Relaxed structures from a DFT study of interstitial H in amorphous In-Zn oxide (In:Zn = 2:1)

They can include metastable forms and reference structures, such as a clean host or a free molecule. Learned potentials proposed many of the starting structures, and made any amorphous part.

A periodic cell (HIn48O96Zn24, charge +1), relaxed in r2SCAN:
169
Lattice="13.0218 0 0 0 13.0218 0 0 0 13.0218" pbc="T T T"
O 3.618 4.804 0.176
O 2.741 0.986 0.304
In 12.917 7.588 0.37
O 2.083 7.699 0.43
Zn 3.589 8.987 0.395
O 5.079 2.076 0.491
O 2.623 10.695 0.54
O 10.818 7.993 0.581
In 5.546 6.099 0.738
Zn 12.902 4.651 0.821
In 6.911 2.801 0.923
Zn 9.47 6.497 0.903
O 0.462 12.714 0.888
Zn 7.266 8.801 0.976
O 6.488 12.316 1.039
In 3.229 2.933 1.078
O 10.99 4.297 1.098
O 7.51 6.9 1.099
O 1.052 3.172 1.184
O 5.316 9.388 1.273
O 10.281 0.053 1.432
In 8.489 11.801 1.382
O 11.685 10.357 1.481
In 2.557 12.379 1.735
O 0.313 6.291 1.995
O 8.595 9.792 2.101
O 6.249 4.508 2.338
In 2.361 6.975 2.38
In 12.17 12.136 2.382
O 4.46 6.686 2.532
In 10.596 8.858 2.524
H 7.087 4.954 2.605
O 7.089 1.772 2.756
O 10.227 6.534 2.85
O 3.174 3.786 2.977
In 10.472 4.3 3.096
O 2.744 8.937 3.06
In 5.968 12.836 3.073
O 3.847 0.008 3.16
Zn 9.577 0.753 3.217
In 4.886 8.867 3.26
O 1.125 11.723 3.304
O 8.161 12.382 3.414
O 12.437 8.649 3.703
O 1.008 1.504 3.808
O 8.466 4.726 3.787
In 4.65 4.923 3.772
In 1.319 3.551 3.851
O 5.84 10.7 3.858
O 10.32 2.397 4.003
In 12.703 6.579 3.992
O 6.909 8.091 3.967
O 11.271 12.903 4.031
O 12.369 4.49 4.112
In 8.596 6.832 4.199
In 1.228 9.868 4.174
In 7.931 10.173 4.21
In 7.307 3.083 4.303
O 1.823 6.324 4.292
Zn 12.241 1.528 4.437
O 9.649 8.767 4.428
Zn 2.313 0.095 4.526
O 5.41 3.414 5.213
O 5.888 12.953 5.28
O 4.824 6.137 5.433
O 4.366 8.812 5.428
O 9.063 11.314 5.641
In 11.386 8.837 5.706
Zn 10.958 11.902 5.675
O 8.106 1.956 5.809
O 1.567 4.089 5.845
In 2.835 7.331 5.846
O 12.406 10.623 5.812
In 4.85 10.978 5.765
O 2.702 11.413 5.821
Zn 7.819 12.971 5.771
Zn 4.964 1.53 5.915
O 11.638 6.729 5.866
O 1.267 8.712 5.934
In 6.201 7.809 5.957
O 3.079 1.131 6.059
O 12.293 2.419 6.211
In 10.149 2.365 6.26
O 8.052 6.661 6.303
In 12.592 4.575 6.484
O 6.824 9.803 6.464
Zn 2.131 2.585 6.841
O 10.762 0.358 6.866
O 10.472 4.445 6.97
In 4.843 4.743 6.983
Zn 9.973 6.531 7.001
In 1.116 10.427 7.193
O 9.986 8.753 7.331
Zn 2.879 12.769 7.424
Zn 12.709 0.97 7.484
In 8.501 10.554 7.521
Zn 7.38 2.58 7.639
O 3.185 6.214 7.606
O 5.782 1.523 7.729
O 7.943 12.7 7.738
O 4.812 11.208 7.918
O 0.934 12.473 7.87
O 3.661 3.398 7.989
O 6.631 4.415 8.011
O 5.715 7.552 8.027
O 9.204 2.294 8.248
O 0.327 5.23 8.286
O 1.15 2.234 8.504
In 7.331 6.313 8.516
Zn 5.79 9.517 8.452
O 2.424 9.419 8.627
In 9.776 0.235 8.765
In 6.131 12.681 8.819
O 9.404 6.245 8.933
O 12.675 10.263 8.864
In 9.795 4.147 8.999
In 2.244 4.621 8.953
In 10.9 9.206 9.127
O 9.825 11.068 9.12
O 3.597 0.061 9.225
Zn 4.832 2.255 9.199
In 3.661 7.489 9.205
O 11.765 0.843 9.321
O 7.088 10.678 9.296
In 0.007 12.214 9.838
Zn 2.381 1.445 9.86
O 12.093 7.668 9.859
In 3.565 10.963 9.893
In 0.827 8.957 10.082
O 4.677 9.085 10.1
In 12.761 2.533 10.186
O 3.831 5.465 10.262
In 12.78 5.759 10.251
O 1.829 7.16 10.311
O 11.342 4.121 10.391
O 6.215 1.052 10.467
O 8.519 3.652 10.595
O 7.261 6.891 10.564
O 1.17 4.061 10.675
O 1.605 10.992 10.697
O 9.082 0.292 10.758
O 3.84 2.446 10.845
Zn 9.333 7.127 10.813
O 9.754 8.998 10.927
In 8.384 10.722 10.862
O 0.934 0.885 11.006
Zn 7.903 1.829 11.034
Zn 5.987 8.23 11.327
Zn 4.601 4.127 11.504
Zn 7.643 5.169 11.474
O 4.664 11.762 11.566
O 11.94 11.735 11.667
In 4.61 0.76 11.971
In 2.579 6.173 11.999
O 12.969 9.218 12.106
O 11.67 2.009 12.202
O 9.466 5.719 12.156
O 7.033 9.663 12.188
In 10.494 0.22 12.313
In 10.169 3.655 12.271
O 0.228 5.868 12.322
O 4.565 7.404 12.423
O 6.262 4.456 12.541
In 10.947 9.884 12.51
In 0.821 11.062 12.624
O 9.376 11.305 12.582
O 8.623 2.286 12.918
In 0.643 1.539 12.981
Zn 5.658 10.912 12.987

A periodic cell (HIn48O96Zn24, charge +1), relaxed in HSE06:
169
Lattice="13.0218 0 0 0 13.0218 0 0 0 13.0218" pbc="T T T"
O 3.587 4.815 0.171
O 2.723 0.995 0.319
O 5.042 2.106 0.443
In 12.931 7.577 0.361
O 2.084 7.708 0.45
Zn 3.571 9.013 0.457
O 10.839 7.989 0.584
O 2.604 10.719 0.554
In 5.55 6.111 0.749
Zn 12.907 4.659 0.816
In 6.857 2.815 0.934
Zn 9.453 6.506 0.893
O 0.45 12.707 0.883
Zn 7.253 8.821 0.981
In 3.201 2.949 1.068
O 10.997 4.278 1.099
O 7.497 6.922 1.085
O 6.513 12.3 1.058
O 1.041 3.161 1.163
O 5.31 9.408 1.297
O 10.29 0.039 1.403
In 8.508 11.802 1.37
O 11.654 10.35 1.497
In 2.541 12.395 1.738
O 0.325 6.303 1.999
O 8.604 9.802 2.097
O 6.243 4.522 2.341
In 2.373 6.966 2.383
In 12.182 12.11 2.377
O 4.458 6.674 2.535
In 10.601 8.834 2.521
H 7.089 4.931 2.626
O 6.977 1.79 2.763
O 10.186 6.524 2.837
O 3.155 3.8 2.971
O 2.767 8.927 3.049
In 10.475 4.296 3.088
In 5.977 12.826 3.077
O 3.855 12.994 3.15
Zn 9.627 0.736 3.202
In 4.903 8.877 3.276
O 1.12 11.688 3.295
O 8.181 12.403 3.394
O 12.439 8.626 3.704
O 1.017 1.492 3.813
O 8.457 4.705 3.769
In 4.647 4.914 3.77
In 1.317 3.525 3.86
O 5.872 10.695 3.891
O 10.326 2.396 3.996
In 12.736 6.567 4.005
O 6.917 8.097 3.979
O 11.295 12.885 4.018
O 12.376 4.491 4.089
In 1.227 9.835 4.137
In 8.582 6.821 4.186
In 7.952 10.18 4.181
In 7.303 3.07 4.299
O 1.836 6.359 4.3
Zn 12.246 1.518 4.441
O 9.651 8.761 4.409
Zn 2.356 0.09 4.537
O 5.417 3.424 5.211
O 5.89 12.949 5.28
O 4.825 6.133 5.425
O 4.39 8.814 5.426
O 9.041 11.298 5.637
In 11.362 8.82 5.697
Zn 10.949 11.897 5.674
O 8.116 1.966 5.801
O 1.542 4.088 5.833
In 2.859 7.351 5.838
O 12.375 10.591 5.837
In 4.869 10.982 5.789
O 2.742 11.435 5.843
Zn 7.813 12.974 5.781
Zn 4.97 1.53 5.919
O 11.643 6.727 5.853
O 1.316 8.749 5.913
In 6.217 7.811 5.963
O 3.084 1.156 6.068
O 12.28 2.416 6.206
In 10.151 2.363 6.261
O 8.063 6.656 6.274
In 12.596 4.561 6.502
O 6.813 9.79 6.527
O 10.752 0.357 6.865
Zn 2.128 2.603 6.855
O 10.493 4.434 6.987
In 4.839 4.755 6.976
Zn 9.97 6.51 6.997
In 1.112 10.428 7.182
O 9.995 8.751 7.341
Zn 2.87 12.781 7.425
Zn 12.7 0.966 7.493
In 8.507 10.555 7.526
Zn 7.382 2.594 7.631
O 3.193 6.246 7.597
O 5.796 1.517 7.734
O 7.958 12.695 7.745
O 4.831 11.239 7.943
O 0.924 12.451 7.863
O 3.647 3.433 7.991
O 6.62 4.428 7.991
O 5.731 7.539 8.02
O 9.21 2.298 8.238
O 0.346 5.248 8.281
O 1.117 2.209 8.489
In 7.32 6.302 8.525
Zn 5.81 9.527 8.451
O 2.418 9.439 8.624
In 9.779 0.234 8.77
In 6.163 12.682 8.83
O 9.382 6.22 8.923
O 12.679 10.256 8.874
In 9.797 4.135 9.009
In 2.254 4.66 8.969
In 10.915 9.2 9.124
O 9.823 11.054 9.121
O 3.568 0.075 9.233
Zn 4.799 2.226 9.174
In 3.646 7.521 9.186
O 11.766 0.821 9.327
O 7.104 10.691 9.315
In 0.017 12.206 9.83
Zn 2.349 1.46 9.863
O 12.109 7.661 9.858
In 3.57 10.978 9.886
In 0.827 8.964 10.085
O 4.677 9.089 10.079
In 12.745 2.521 10.184
O 3.819 5.489 10.265
In 12.785 5.747 10.252
O 1.851 7.196 10.322
O 11.341 4.115 10.391
O 6.216 1.029 10.474
O 8.52 3.647 10.592
O 1.148 4.042 10.637
O 7.259 6.878 10.562
O 1.61 10.992 10.692
O 9.124 0.332 10.763
O 3.835 2.448 10.824
Zn 9.322 7.108 10.805
O 9.781 8.978 10.927
In 8.398 10.662 10.865
O 0.912 0.885 11.015
Zn 7.902 1.822 11.06
Zn 5.972 8.221 11.323
Zn 4.57 4.131 11.518
Zn 7.639 5.15 11.485
O 4.631 11.776 11.579
O 11.956 11.718 11.662
In 4.585 0.771 11.947
In 2.625 6.236 12.004
O 12.979 9.222 12.123
O 11.656 2.001 12.202
O 9.461 5.704 12.16
O 7.021 9.661 12.183
In 10.528 0.191 12.291
In 10.156 3.644 12.284
O 0.25 5.873 12.311
O 4.566 7.414 12.449
O 6.236 4.481 12.549
In 10.961 9.876 12.519
In 0.833 11.069 12.609
O 9.384 11.287 12.562
O 8.571 2.347 12.944
In 0.629 1.53 12.983
Zn 5.668 10.933 12.979

A periodic cell (HIn48O96Zn24, charge +1), relaxed in r2SCAN:
169
Lattice="13.0218 0 0 0 13.0218 0 0 0 13.0218" pbc="T T T"
O 5.221 2.461 0.049
O 7.209 4.633 0.161
O 3.809 4.84 0.209
In 0.098 7.617 0.259
O 2.849 1.128 0.388
O 2.276 7.664 0.424
H 7.86 5.228 0.597
O 10.998 8.077 0.572
O 2.528 10.998 0.592
Zn 12.89 4.639 0.745
Zn 10.378 6.235 0.694
O 0.417 12.892 0.921
In 7.042 2.625 0.996
Zn 7.213 8.735 0.959
Zn 3.252 9.308 0.951
O 6.405 12.379 1.042
O 1.088 3.247 1.104
O 10.9 4.255 1.073
In 5.691 5.899 1.143
In 3.295 3.036 1.16
O 5.193 9.389 1.277
In 8.423 11.773 1.39
O 10.173 0.076 1.462
O 7.577 6.913 1.527
O 11.663 10.457 1.466
O 0.376 6.283 1.893
In 2.418 12.618 1.853
O 8.534 9.773 2.082
In 2.384 6.78 2.399
In 12.091 12.23 2.365
O 5.987 4.164 2.525
In 10.589 8.932 2.455
O 4.452 6.661 2.708
O 7.439 1.709 2.782
O 10.461 6.474 2.759
O 2.965 4.044 2.946
O 2.684 8.907 2.911
In 10.458 4.255 3.126
In 5.9 12.694 3.134
O 3.833 0.179 3.201
Zn 9.389 0.825 3.182
In 4.864 8.801 3.302
O 1.071 11.74 3.357
In 8.427 6.83 3.505
O 8.054 12.271 3.451
O 12.386 8.661 3.662
O 0.973 1.483 3.775
In 1.236 3.529 3.935
In 4.583 4.821 3.922
O 8.57 4.782 3.909
In 12.564 6.569 3.865
O 5.742 10.652 3.873
O 10.332 2.37 3.994
O 6.83 8.104 3.998
O 11.183 12.907 4.029
O 12.356 4.478 4.081
In 1.146 9.817 4.094
In 7.219 3.234 4.199
In 7.89 10.113 4.234
O 1.685 6.389 4.311
O 9.57 8.633 4.3
Zn 12.188 1.502 4.433
Zn 2.271 0.087 4.604
O 5.359 3.36 5.329
O 5.841 12.889 5.314
O 4.317 8.752 5.435
O 4.735 6.091 5.543
In 11.26 8.788 5.64
O 9.077 11.242 5.62
O 8.024 1.999 5.707
Zn 10.942 11.883 5.657
Zn 7.807 12.97 5.711
O 11.61 6.694 5.838
O 12.332 10.552 5.805
In 4.84 10.895 5.836
Zn 4.912 1.476 5.904
O 1.53 4.141 5.89
In 2.773 7.269 5.858
O 1.305 8.755 5.889
O 2.728 11.446 5.868
In 6.191 7.751 5.977
O 2.998 1.198 6.077
In 10.082 2.379 6.204
O 12.263 2.45 6.185
O 6.813 9.779 6.417
In 12.543 4.635 6.509
O 7.904 6.617 6.463
O 10.712 0.377 6.811
Zn 9.831 6.444 6.826
Zn 2.07 2.646 6.916
O 10.414 4.424 6.929
In 4.786 4.712 7.104
In 1.066 10.415 7.152
O 9.932 8.725 7.304
Zn 12.641 0.988 7.444
Zn 2.793 12.785 7.393
Zn 7.295 2.58 7.536
In 8.499 10.501 7.494
O 5.733 1.471 7.713
O 3.079 6.189 7.669
O 7.917 12.647 7.669
O 0.843 12.461 7.81
O 4.846 11.092 7.996
O 3.561 3.4 8.097
O 6.577 4.375 8.101
O 5.625 7.573 8.069
O 9.112 2.266 8.205
O 0.279 5.197 8.364
O 1.06 2.182 8.525
In 7.319 6.312 8.486
O 2.417 9.409 8.61
Zn 5.832 9.458 8.565
In 9.731 0.209 8.699
In 6.135 12.636 8.774
In 9.678 4.123 8.944
O 9.435 6.219 8.913
O 12.69 10.214 8.851
O 3.556 0.001 9.15
In 2.192 4.661 9.121
In 3.608 7.617 9.067
In 10.915 9.149 9.071
O 9.867 11.044 9.056
Zn 4.74 2.152 9.172
O 11.7 0.811 9.292
O 7.137 10.633 9.312
Zn 2.275 1.293 9.803
In 12.93 12.17 9.768
O 12.168 7.68 9.876
In 3.571 10.954 9.9
In 0.867 8.954 10.119
In 12.686 2.487 10.166
O 4.636 9.036 10.237
O 11.226 4.021 10.312
O 3.929 5.335 10.308
In 12.632 5.699 10.305
O 6.153 0.996 10.419
O 7.315 6.909 10.514
O 1.979 7.194 10.463
O 8.391 3.622 10.586
O 1.594 11.039 10.64
O 9.002 0.167 10.687
O 3.683 2.265 10.793
O 1.023 4.043 10.786
Zn 9.396 7.129 10.756
O 9.806 9.012 10.913
In 8.456 10.779 10.851
O 0.881 0.8 11.033
Zn 7.845 1.751 10.956
Zn 6.103 8.263 11.337
Zn 7.625 5.21 11.357
Zn 4.307 3.884 11.555
O 4.633 11.751 11.589
O 11.895 11.778 11.653
In 4.62 0.738 11.989
In 3.283 6.525 11.98
O 9.493 5.717 12.089
O 0.081 9.324 12.14
O 11.636 2.003 12.179
In 10.105 3.599 12.19
O 7.071 9.701 12.241
In 10.363 0.281 12.341
O 12.482 5.903 12.368
O 5.188 7.085 12.544
In 11.012 9.92 12.48
In 0.803 11.295 12.551
O 9.386 11.309 12.615
O 8.686 2.056 12.801
In 0.665 1.659 12.916
Zn 5.607 10.876 13.007

A periodic cell (HIn48O96Zn24, charge +1), relaxed in HSE06:
169
Lattice="13.0218 0 0 0 13.0218 0 0 0 13.0218" pbc="T T T"
O 3.385 4.752 0.038
O 7.188 4.589 0.129
In 0.111 7.587 0.204
O 2.752 1.117 0.357
O 5.181 2.203 0.402
O 2.29 7.708 0.421
H 7.965 5.067 0.468
O 11.014 8.057 0.572
O 2.495 10.999 0.608
Zn 10.286 6.258 0.746
Zn 12.892 4.642 0.791
O 0.374 12.858 0.932
In 7.069 2.594 0.995
Zn 7.274 8.796 0.984
Zn 3.261 9.339 0.984
In 3.305 2.999 1.141
O 10.886 4.287 1.086
O 6.46 12.308 1.102
O 1.024 3.193 1.155
In 5.877 5.968 1.21
O 5.212 9.371 1.283
In 8.468 11.784 1.437
O 10.187 0.073 1.455
O 7.707 6.971 1.544
O 11.624 10.45 1.478
In 2.391 12.626 1.836
O 0.387 6.315 1.879
O 8.575 9.8 2.126
In 2.4 6.802 2.351
In 12.078 12.2 2.385
O 6.08 4.264 2.546
In 10.621 8.903 2.465
O 4.463 6.643 2.653
O 7.628 1.836 2.781
O 10.492 6.494 2.787
O 2.717 8.901 2.938
O 3.025 3.945 2.96
In 10.491 4.271 3.143
In 5.875 12.602 3.142
O 3.827 0.087 3.181
Zn 9.418 0.881 3.165
In 4.897 8.78 3.3
O 1.057 11.725 3.345
O 8.037 12.307 3.486
In 8.476 6.848 3.558
O 12.408 8.67 3.675
O 1.004 1.484 3.828
In 1.271 3.522 3.926
In 4.607 4.822 3.883
In 12.607 6.586 3.855
O 5.768 10.612 3.902
O 10.388 2.401 4.019
O 8.637 4.82 3.963
O 6.849 8.08 4.012
O 11.188 12.912 4.03
O 12.403 4.496 4.064
In 1.168 9.825 4.087
In 7.283 3.281 4.21
O 1.732 6.385 4.264
O 9.593 8.641 4.309
In 7.909 10.111 4.26
Zn 12.209 1.499 4.444
Zn 2.319 0.063 4.603
O 5.408 3.365 5.294
O 5.828 12.876 5.311
O 4.351 8.745 5.416
O 4.769 6.082 5.505
O 9.067 11.235 5.646
O 8.043 2.016 5.716
In 11.27 8.776 5.653
Zn 10.929 11.88 5.658
Zn 7.797 12.971 5.705
O 11.619 6.689 5.808
In 2.796 7.323 5.781
O 12.311 10.537 5.847
Zn 4.949 1.485 5.927
O 1.508 4.121 5.903
O 1.324 8.785 5.872
In 4.854 10.876 5.854
O 2.745 11.418 5.864
In 6.205 7.755 5.996
O 3.042 1.16 6.088
In 10.093 2.369 6.213
O 12.254 2.442 6.203
In 12.506 4.621 6.444
O 6.834 9.768 6.409
O 7.894 6.607 6.49
O 10.705 0.37 6.823
Zn 2.079 2.59 6.875
O 10.415 4.422 6.929
Zn 9.835 6.457 6.862
In 4.847 4.703 7.028
In 1.056 10.41 7.167
O 9.948 8.705 7.314
Zn 2.816 12.736 7.394
Zn 12.636 0.966 7.454
Zn 7.329 2.563 7.547
In 8.463 10.523 7.514
O 3.053 6.302 7.566
O 7.881 12.668 7.691
O 5.72 1.522 7.758
O 0.856 12.445 7.825
O 3.578 3.455 8.025
O 4.868 11.084 7.991
O 6.556 4.363 8.135
O 5.625 7.575 8.081
O 9.148 2.273 8.213
O 0.192 5.252 8.301
O 1.073 2.163 8.497
In 7.307 6.3 8.492
O 2.409 9.438 8.639
Zn 5.81 9.454 8.616
In 9.724 0.203 8.698
In 2.134 4.776 8.78
In 6.079 12.676 8.791
O 9.417 6.189 8.93
O 12.671 10.239 8.872
In 9.75 4.117 8.952
In 3.568 7.586 9.106
In 10.906 9.161 9.073
O 9.835 11.034 9.051
Zn 4.841 2.361 9.235
O 3.565 12.946 9.16
O 11.703 0.802 9.296
O 7.12 10.649 9.337
Zn 2.308 1.249 9.761
In 12.94 12.185 9.79
O 12.161 7.699 9.871
In 3.563 10.938 9.946
In 12.723 2.477 10.139
O 3.729 5.479 10.149
In 0.842 9.005 10.133
O 11.316 4.033 10.31
In 12.692 5.744 10.28
O 4.617 9.006 10.274
O 6.148 1.051 10.44
O 7.306 6.873 10.514
O 1.928 7.305 10.548
O 8.469 3.607 10.577
O 1.163 4.059 10.62
O 9.022 0.158 10.687
O 1.578 11.064 10.679
O 3.678 2.26 10.771
Zn 9.374 7.112 10.771
O 9.804 9.005 10.916
In 8.454 10.764 10.855
O 0.876 0.867 11.019
Zn 7.877 1.744 10.956
Zn 3.023 3.941 11.33
Zn 7.598 5.151 11.312
Zn 6.099 8.217 11.369
O 4.632 11.792 11.614
O 11.889 11.781 11.664
In 4.608 0.791 12
In 3.316 6.573 11.979
O 9.474 5.692 12.116
O 11.625 2 12.17
In 10.138 3.603 12.19
O 0.037 9.328 12.157
O 7.072 9.673 12.237
In 10.364 0.268 12.336
O 12.605 5.848 12.325
In 10.989 9.912 12.497
O 5.231 6.966 12.571
In 0.771 11.265 12.58
O 9.37 11.298 12.62
O 8.705 2.066 12.792
In 0.61 1.62 12.952
Zn 5.638 10.888 12.998

A periodic cell (HIn48O96Zn24, charge +1), relaxed in r2SCAN:
169
Lattice="13.0218 0 0 0 13.0218 0 0 0 13.0218" pbc="T T T"
O 3.718 4.799 0.209
O 2.686 1.086 0.319
In 12.986 7.586 0.292
O 2.187 7.679 0.414
O 5.124 2.013 0.576
Zn 9.366 6.702 0.553
O 10.783 8.029 0.6
O 2.477 10.971 0.616
Zn 12.853 4.642 0.782
In 7.01 2.71 0.943
Zn 3.222 9.285 0.939
O 0.329 12.86 0.926
In 5.741 5.853 0.993
In 3.238 2.973 1.104
O 10.911 4.252 1.109
Zn 7.127 8.841 1.051
O 1.019 3.226 1.197
O 6.462 12.269 1.152
O 5.17 9.41 1.301
O 10.159 0.079 1.495
O 7.691 6.952 1.487
O 11.593 10.421 1.478
In 8.459 11.816 1.495
In 2.348 12.619 1.844
H 11.088 6.232 1.961
O 0.305 6.331 1.962
O 8.503 9.828 2.162
In 2.373 6.787 2.356
In 12.075 12.179 2.399
O 6.206 4.311 2.481
In 10.55 8.926 2.502
O 4.465 6.644 2.595
O 7.607 1.786 2.723
O 10.627 6.423 2.794
O 2.649 8.895 2.929
O 3.055 3.923 2.952
In 10.558 4.181 3.139
In 5.816 12.637 3.138
O 3.766 0.093 3.207
Zn 9.414 0.877 3.207
In 4.796 8.797 3.314
O 1.028 11.717 3.358
In 8.294 6.731 3.667
O 12.32 8.686 3.711
O 8.051 12.306 3.726
O 1.017 1.47 3.799
In 4.642 4.853 3.819
In 1.292 3.527 3.927
O 6.741 8.07 3.946
O 5.716 10.633 3.891
O 8.702 4.762 3.95
In 12.675 6.623 4.034
O 11.194 12.91 4.045
O 10.412 2.352 4.06
O 12.415 4.502 4.149
In 7.279 3.253 4.158
O 9.477 8.375 4.225
In 1.098 9.821 4.162
O 1.776 6.333 4.292
In 7.893 10.081 4.288
Zn 12.254 1.472 4.469
Zn 2.284 0.067 4.633
O 5.391 3.377 5.248
O 5.726 12.934 5.287
O 4.765 6.094 5.485
O 4.323 8.77 5.465
Zn 7.664 0.113 5.615
O 9.584 10.644 5.563
O 8.045 2.083 5.711
In 11.072 8.899 5.654
Zn 11.095 11.886 5.675
O 12.459 10.508 5.814
In 4.805 10.915 5.838
Zn 4.88 1.544 5.914
O 1.584 4.131 5.896
O 11.618 6.77 5.889
In 2.822 7.238 5.867
O 1.367 8.697 5.905
O 2.71 11.449 5.909
In 6.181 7.79 5.973
O 2.996 1.186 6.116
In 10.131 2.36 6.228
O 12.32 2.42 6.23
O 6.904 9.83 6.303
O 7.908 6.607 6.355
In 12.592 4.607 6.53
O 10.746 0.349 6.804
Zn 9.866 6.449 6.844
Zn 2.075 2.641 6.944
O 10.469 4.405 6.946
In 4.781 4.693 7.033
In 1.11 10.365 7.193
O 9.895 8.597 7.423
In 8.581 10.458 7.436
Zn 12.697 0.967 7.477
Zn 7.327 2.645 7.532
O 7.987 12.564 7.454
Zn 2.787 12.81 7.464
O 5.796 1.473 7.7
O 3.159 6.172 7.67
O 0.862 12.433 7.853
O 4.867 11.13 7.99
O 3.629 3.364 8.098
O 6.566 4.395 8.061
O 5.673 7.642 8.056
O 9.134 2.228 8.191
O 0.365 5.183 8.362
In 7.317 6.314 8.428
O 1.125 2.166 8.569
Zn 5.826 9.498 8.63
In 9.757 0.178 8.673
O 2.443 9.402 8.66
In 6.228 12.64 8.707
O 9.402 6.167 8.873
O 12.706 10.21 8.889
In 9.743 4.087 8.952
O 9.878 11.038 9.039
In 2.277 4.623 9.144
In 3.644 7.571 9.128
In 10.938 9.149 9.109
O 3.556 0.05 9.229
Zn 4.809 2.13 9.207
O 11.711 0.815 9.292
O 7.172 10.688 9.268
In 12.962 12.182 9.803
Zn 2.352 1.409 9.948
O 12.157 7.665 9.915
In 3.569 10.982 9.937
In 12.706 2.49 10.168
In 0.865 8.943 10.158
O 4.654 9.06 10.241
O 11.279 4.054 10.339
O 3.97 5.43 10.294
In 12.732 5.702 10.296
O 6.189 0.958 10.414
O 8.462 3.591 10.545
O 7.287 6.891 10.475
O 1.944 7.168 10.454
Zn 9.341 7.116 10.639
O 8.996 0.144 10.659
O 1.589 11.006 10.698
O 1.092 4 10.78
Zn 7.872 1.764 10.938
O 3.86 2.409 10.893
O 9.761 9.001 10.92
In 8.435 10.79 10.86
O 0.878 0.823 11.043
Zn 7.553 5.132 11.314
Zn 6.085 8.223 11.352
Zn 4.678 4.057 11.576
O 4.623 11.759 11.637
O 11.859 11.769 11.657
In 4.614 0.747 12.027
O 9.38 5.695 12.015
In 3.164 6.452 12.02
O 11.602 1.996 12.18
In 10.138 3.656 12.234
O 13.001 9.296 12.183
O 7.059 9.676 12.246
In 10.338 0.28 12.341
O 12.644 5.857 12.343
In 10.937 9.918 12.497
O 6.406 4.345 12.606
O 5.064 7.154 12.568
In 0.747 11.254 12.588
O 9.335 11.328 12.647
O 8.678 2.114 12.794
In 0.586 1.651 12.956
Zn 5.611 10.877 13.014
